Relaxed structures from a DFT study of Cu at the Σ7 (21-30)[0001] symmetric tilt grain boundary in hcp Ru

They can include metastable forms and reference structures, such as a clean host or a free molecule. Learned potentials proposed many of the starting structures, and made any amorphous part.

A slab (CuRu107, net moment 4.1 μB), relaxed in r2SCAN with the first 16 atoms held:
108
Lattice="4.2623 7.1544 0 -4.2623 7.1544 0 0 0 36.46" pbc="T T F"
Ru 1.067 2.347 16.278
Ru 1.067 9.502 16.278
Ru -1.064 6.462 17.182
Ru 3.198 6.462 17.182
Ru 1.067 4.999 17.436
Ru 1.067 12.153 17.436
Ru -1.064 8.826 17.639
Ru 3.198 8.826 17.639
Ru 1.067 2.718 18.807
Ru -1.064 4.32 18.838
Ru 1.067 9.873 18.807
Ru -1.064 11.473 18.838
Ru -3.195 7.293 19.244
Ru 1.067 7.293 19.244
Ru -1.064 8.841 20.022
Ru 3.198 8.842 20.022
Ru -1.065 4.442 6.503
Ru -1.065 11.597 6.503
Ru 1.066 2.882 6.757
Ru 1.066 10.036 6.757
Ru -1.065 6.93 7.323
Ru 3.197 6.93 7.322
Ru -3.196 5.443 7.581
Ru 1.066 5.443 7.581
Ru -1.065 2.341 8.142
Ru -1.065 9.495 8.142
Ru -3.196 8.003 8.432
Ru 1.066 8.003 8.432
Ru -1.065 4.934 9.027
Ru -1.065 12.088 9.027
Ru 1.066 3.41 9.303
Ru 1.066 10.564 9.303
Ru -1.065 7.469 9.898
Ru 3.197 7.469 9.898
Ru -3.196 5.951 10.221
Ru 1.066 5.951 10.221
Ru -1.065 2.875 10.799
Ru -1.065 10.03 10.799
Ru -3.196 8.494 11.066
Ru 1.066 8.494 11.066
Ru -1.065 5.438 11.723
Ru 3.198 5.438 11.723
Ru 1.066 3.908 11.99
Ru 1.066 11.062 11.99
Ru -1.065 7.978 12.538
Ru 3.198 7.978 12.538
Ru -3.196 6.455 12.91
Ru 1.066 6.455 12.91
Ru -1.065 3.386 13.449
Ru -1.065 10.541 13.449
Ru 1.067 1.854 13.683
Ru 1.067 9.008 13.683
Ru -1.065 5.929 14.39
Ru 3.198 5.928 14.39
Ru 1.067 4.403 14.684
Ru 1.067 11.557 14.684
Ru -1.064 8.489 15.116
Ru 3.198 8.488 15.116
Ru -3.196 6.971 15.552
Ru 1.067 6.971 15.552
Ru -1.064 3.916 16.168
Ru -1.064 11.071 16.168
Ru 1.067 4.814 20.318
Ru 1.067 11.969 20.318
Ru -1.064 6.301 20.596
Ru 3.198 6.3 20.598
Ru 1.067 2.236 21.373
Ru 1.067 9.39 21.373
Ru -1.064 3.785 21.546
Ru -1.064 10.938 21.546
Ru -3.194 6.844 22.091
Ru 1.066 6.844 22.091
Ru -1.064 8.364 22.528
Ru 3.198 8.361 22.529
Ru 1.068 4.293 23.028
Ru 1.066 11.447 23.028
Ru -1.064 5.832 23.3
Ru 3.198 5.833 23.299
Ru -3.198 8.876 23.976
Ru 1.07 8.876 23.976
Ru -1.064 3.263 24.227
Ru -1.064 10.414 24.249
Ru -3.198 6.336 24.773
Ru 1.07 6.336 24.773
Ru -1.064 7.857 25.147
Ru 3.198 7.861 25.146
Ru 1.062 3.783 25.7
Ru 1.072 10.937 25.7
Ru -1.064 5.316 25.976
Ru -1.064 12.461 25.965
Ru -3.197 8.407 26.607
Ru 1.069 8.407 26.607
Ru -1.064 2.783 26.911
Ru -1.064 9.933 26.865
Ru -3.185 5.827 27.433
Ru 1.057 5.827 27.433
Ru -1.064 7.332 27.767
Ru 3.198 7.319 27.789
Ru 1.058 3.27 28.36
Ru 1.076 10.425 28.36
Ru -1.064 11.961 28.636
Ru -1.064 4.802 28.651
Ru -3.234 7.731 29.174
Ru 1.106 7.731 29.174
Ru -1.064 2.213 29.444
Cu -1.064 9.351 29.395
Ru -3.21 5.501 29.943
Ru 1.082 5.501 29.942

A slab (CuRu108, net moment 6 μB), relaxed in r2SCAN with the first 16 atoms held:
109
Lattice="4.2623 7.1544 0 -4.2623 7.1544 0 0 0 36.46" pbc="T T F"
Ru 1.067 2.347 16.278
Ru 1.067 9.502 16.278
Ru -1.064 6.462 17.182
Ru 3.198 6.462 17.182
Ru 1.067 4.999 17.436
Ru 1.067 12.153 17.436
Ru -1.064 8.826 17.639
Ru 3.198 8.826 17.639
Ru 1.067 2.718 18.807
Ru -1.064 4.32 18.838
Ru 1.067 9.873 18.807
Ru -1.064 11.473 18.838
Ru -3.195 7.293 19.244
Ru 1.067 7.293 19.244
Ru -1.064 8.841 20.022
Ru 3.198 8.842 20.022
Cu -3.195 7.499 5.974
Ru -1.038 4.435 6.493
Ru -1.09 11.589 6.493
Ru 1.067 2.833 6.721
Ru 1.067 10.036 6.756
Ru -1.05 6.936 7.309
Ru 3.184 6.936 7.309
Ru -3.195 5.418 7.56
Ru 1.067 5.462 7.581
Ru -1.059 2.348 8.149
Ru -1.069 9.502 8.149
Ru 1.067 8.013 8.436
Ru -3.195 8.009 8.471
Ru -1.061 4.931 9.017
Ru -1.067 12.085 9.017
Ru 1.067 3.412 9.304
Ru 1.067 10.563 9.303
Ru -1.058 7.469 9.904
Ru 3.192 7.469 9.904
Ru -3.195 5.949 10.218
Ru 1.067 5.949 10.218
Ru -1.066 2.874 10.795
Ru -1.062 10.029 10.795
Ru -3.195 8.488 11.063
Ru 1.067 8.494 11.07
Ru -1.065 5.438 11.72
Ru 3.199 5.438 11.72
Ru 1.067 3.906 11.985
Ru 1.067 11.061 11.989
Ru -1.065 7.979 12.538
Ru 3.2 7.979 12.538
Ru -3.195 6.454 12.908
Ru 1.067 6.453 12.91
Ru -1.063 3.387 13.451
Ru -1.065 10.541 13.451
Ru 1.067 1.856 13.69
Ru 1.067 9.008 13.684
Ru -1.064 5.927 14.389
Ru 3.198 5.927 14.389
Ru 1.067 4.402 14.683
Ru 1.067 11.558 14.683
Ru -1.064 8.487 15.117
Ru 3.198 8.487 15.117
Ru -3.195 6.971 15.55
Ru 1.067 6.97 15.552
Ru -1.065 3.915 16.166
Ru -1.064 11.07 16.166
Ru 1.067 4.814 20.316
Ru 1.067 11.969 20.316
Ru -1.064 6.302 20.596
Ru 3.198 6.302 20.596
Ru 1.067 2.236 21.374
Ru 1.067 9.39 21.374
Ru -1.064 3.785 21.547
Ru -1.064 10.939 21.547
Ru -3.195 6.845 22.091
Ru 1.067 6.845 22.091
Ru -1.064 8.362 22.531
Ru 3.198 8.362 22.531
Ru 1.067 4.296 23.026
Ru 1.067 11.45 23.026
Ru -1.064 5.835 23.305
Ru 3.198 5.835 23.304
Ru -3.195 8.877 23.977
Ru 1.067 8.877 23.977
Ru -1.064 3.266 24.227
Ru -1.064 10.42 24.227
Ru -3.195 6.339 24.78
Ru 1.067 6.339 24.78
Ru -1.064 7.861 25.15
Ru 3.198 7.861 25.15
Ru 1.067 3.784 25.695
Ru 1.067 10.938 25.695
Ru -1.064 5.31 25.962
Ru -1.064 12.464 25.962
Ru -3.195 8.41 26.614
Ru 1.067 8.41 26.614
Ru -1.064 2.785 26.908
Ru -1.064 9.94 26.909
Ru -3.195 5.826 27.438
Ru 1.067 5.826 27.438
Ru -1.064 7.34 27.794
Ru 3.198 7.34 27.794
Ru 1.067 3.287 28.35
Ru 1.067 10.442 28.35
Ru -1.064 4.814 28.643
Ru -1.064 11.968 28.643
Ru -3.195 7.732 29.194
Ru 1.067 7.732 29.194
Ru -1.064 2.22 29.443
Ru -1.064 9.374 29.443
Ru -3.195 5.501 29.959
Ru 1.066 5.501 29.959
